Relaxed structures: P63/mmc Dy(10-10) on Pnma NiSi(001)

5 cells of Dy(10-10) on 6 of NiSi(001), with [1-21-3] along [010]; the film is strained by +1.1% and +0.2% in the plane and −0.4% along its normal. The learned potential PET-MAD placed the film on the substrate, for up to three pairs of terminations. DFT then relaxed up to 6 Å on each side of the interface, with the rest of the substrate held and the rest of the film rigid, and the same atoms of each slab alone.

The interface (Dy40Ni60Si60), relaxed in r2SCAN+rVV10:
160
Lattice="-6.657 0 0 -3.3285 -15.3269 0 0 0 38.4" pbc="T T F"
Si -7.488 -14.391 6.952
Si -4.159 -14.391 6.952
Si -7.488 -9.282 6.952
Si -4.159 -9.282 6.952
Si -7.488 -4.173 6.952
Si -4.159 -4.173 6.952
Ni -9.154 -12.905 7.368
Ni -5.825 -12.905 7.368
Ni -5.825 -7.796 7.368
Ni -2.497 -7.796 7.368
Ni -5.825 -2.687 7.368
Ni -2.497 -2.687 7.368
Ni -5.824 -10.305 8.031
Ni -2.496 -10.305 8.031
Ni -5.824 -5.196 8.031
Ni -2.496 -5.196 8.031
Ni -5.824 -0.087 8.031
Ni -2.496 -0.087 8.031
Si -7.489 -11.864 8.506
Si -4.161 -11.864 8.506
Si -7.489 -6.755 8.506
Si -4.161 -6.755 8.506
Si -4.161 -1.646 8.506
Si -0.832 -1.646 8.506
Si -9.153 -13.715 9.523
Si -5.825 -13.715 9.523
Si -5.825 -8.606 9.523
Si -2.496 -8.606 9.523
Si -5.825 -3.497 9.523
Si -2.496 -3.497 9.523
Ni -7.49 -15.303 10.078
Ni -4.161 -15.303 10.078
Ni -7.489 -10.194 10.078
Ni -4.161 -10.194 10.078
Ni -7.489 -5.085 10.078
Ni -4.161 -5.085 10.078
Ni -7.489 -12.728 10.739
Ni -4.161 -12.728 10.739
Ni -7.489 -7.619 10.739
Ni -4.161 -7.619 10.739
Ni -4.161 -2.51 10.739
Ni -0.832 -2.51 10.739
Si -5.824 -11.134 11.336
Si -2.496 -11.134 11.336
Si -5.824 -6.025 11.336
Si -2.496 -6.025 11.336
Si -5.824 -0.916 11.336
Si -2.496 -0.916 11.336
Si -7.489 -14.413 12.25
Si -4.161 -14.413 12.25
Si -7.489 -9.304 12.25
Si -4.161 -9.304 12.25
Si -7.489 -4.195 12.25
Si -4.161 -4.195 12.25
Ni -9.153 -12.813 12.839
Ni -5.825 -12.813 12.839
Ni -5.825 -7.704 12.839
Ni -2.496 -7.704 12.839
Ni -5.825 -2.595 12.839
Ni -2.496 -2.595 12.839
Ni -5.825 -10.259 13.521
Ni -2.496 -10.259 13.521
Ni -5.825 -5.15 13.521
Ni -2.496 -5.15 13.521
Ni -5.825 -0.041 13.521
Ni -2.496 -0.041 13.521
Si -7.489 -11.858 14.11
Si -4.161 -11.858 14.11
Si -7.489 -6.749 14.11
Si -4.161 -6.749 14.11
Si -4.161 -1.64 14.11
Si -0.832 -1.64 14.11
Si -9.166 -13.697 15.039
Si -5.817 -13.689 15.021
Si -5.824 -8.577 15.046
Si -2.495 -8.567 15.031
Si -2.512 -3.483 15.049
Si -5.813 -3.486 15.052
Ni -7.471 -15.287 15.581
Ni -7.509 -10.159 15.613
Ni -4.144 -10.166 15.614
Ni -7.492 -5.087 15.631
Ni -4.191 -15.31 15.652
Ni -4.155 -5.091 15.683
Ni -7.482 -12.691 16.235
Ni -4.174 -12.762 16.271
Ni -7.493 -7.623 16.319
Ni -4.148 -7.632 16.327
Ni -4.164 -2.546 16.339
Ni -0.835 -2.506 16.292
Si -5.83 -11.121 16.829
Si -2.496 -11.155 16.875
Si -5.809 -0.928 16.858
Si -2.527 -0.949 16.932
Si -5.814 -6.058 16.953
Si -2.502 -6.052 16.98
Si -7.503 -14.279 17.733
Si -4.15 -9.389 17.846
Si -7.486 -4.194 17.775
Si -4.201 -14.448 17.926
Si -7.502 -9.197 17.905
Si -4.143 -4.076 18.059
Ni -5.767 -12.808 18.31
Ni -9.274 -12.828 18.364
Ni -5.67 -7.74 18.529
Ni -5.967 -2.546 18.473
Ni -2.623 -7.74 18.584
Ni -2.334 -2.566 18.558
Ni -5.926 -10.36 19.001
Ni -5.649 -0.015 18.957
Ni -2.408 -10.371 19.062
Ni -5.921 -5.162 19.085
Ni -2.362 -5.173 19.109
Ni -2.76 -0.002 19.054
Si -7.515 -11.968 19.547
Si -4.177 -11.725 19.608
Si -4.166 -1.656 19.634
Si -7.433 -6.8 19.671
Si -4.174 -6.4 19.738
Si -0.878 -1.023 19.702
Dy -7.331 -3.696 20.836
Dy -4.189 -9.167 20.855
Dy -5.761 -13.452 21.139
Dy -7.487 -9.382 21.207
Dy -4.08 -3.899 21.308
Dy -5.641 -0.278 21.679
Dy -9.153 -12.178 21.873
Dy -2.439 -6.534 21.907
Dy -5.844 -6.544 22.094
Dy -2.409 -1.277 22.062
Dy -5.351 -11.198 23.979
Dy -3.326 -8.472 24.15
Dy -7.306 -14.261 24.233
Dy -1.392 -4.806 24.206
Dy -5.944 -2.271 24.152
Dy -4.003 -14.352 24.849
Dy -6.698 -8.169 24.957
Dy -4.663 -5.233 25.048
Dy -8.668 -11.317 25.162
Dy -2.672 -1.994 25.251
Dy -6.337 -12.799 27.164
Dy -4.34 -9.733 27.164
Dy -2.343 -6.668 27.164
Dy -7.003 -3.603 27.164
Dy -5.006 -0.537 27.164
Dy -3.011 -12.801 28.227
Dy -7.671 -9.735 28.227
Dy -5.674 -6.67 28.227
Dy -3.677 -3.604 28.227
Dy -1.68 -0.539 28.227
Dy -7.341 -14.34 30.211
Dy -5.344 -11.275 30.211
Dy -3.346 -8.209 30.211
Dy -1.349 -5.144 30.211
Dy -6.009 -2.079 30.211
Dy -4.011 -14.336 31.295
Dy -8.671 -11.271 31.295
Dy -6.674 -8.205 31.295
Dy -4.677 -5.14 31.295
Dy -2.68 -2.074 31.295

The strained slab of P63/mmc Dy(10-10) alone (Dy40), relaxed in r2SCAN+rVV10:
40
Lattice="-6.657 0 0 -3.3285 -15.3269 0 0 0 24" pbc="T T F"
Dy -6.394 -12.76 6.908
Dy -4.396 -9.694 6.908
Dy -2.399 -6.629 6.908
Dy -7.06 -3.563 6.908
Dy -5.062 -0.498 6.908
Dy -3.065 -12.76 7.981
Dy -7.725 -9.695 7.981
Dy -5.728 -6.629 7.981
Dy -3.731 -3.564 7.981
Dy -1.734 -0.499 7.982
Dy -7.392 -14.292 9.884
Dy -5.395 -11.227 9.884
Dy -3.398 -8.162 9.884
Dy -1.401 -5.096 9.884
Dy -6.061 -2.031 9.884
Dy -4.064 -14.293 10.945
Dy -8.724 -11.228 10.945
Dy -6.727 -8.162 10.945
Dy -4.73 -5.097 10.945
Dy -2.733 -2.032 10.945
Dy -6.394 -12.76 13.082
Dy -4.396 -9.694 13.082
Dy -2.399 -6.629 13.082
Dy -7.059 -3.564 13.082
Dy -5.062 -0.498 13.082
Dy -3.067 -12.762 14.145
Dy -7.727 -9.696 14.145
Dy -5.73 -6.631 14.145
Dy -3.733 -3.565 14.145
Dy -1.736 -0.5 14.145
Dy -7.397 -14.301 16.129
Dy -5.4 -11.236 16.129
Dy -3.403 -8.17 16.129
Dy -1.405 -5.105 16.129
Dy -6.065 -2.04 16.129
Dy -4.067 -14.297 17.213
Dy -8.727 -11.232 17.213
Dy -6.73 -8.166 17.213
Dy -4.733 -5.101 17.213
Dy -2.736 -2.035 17.213
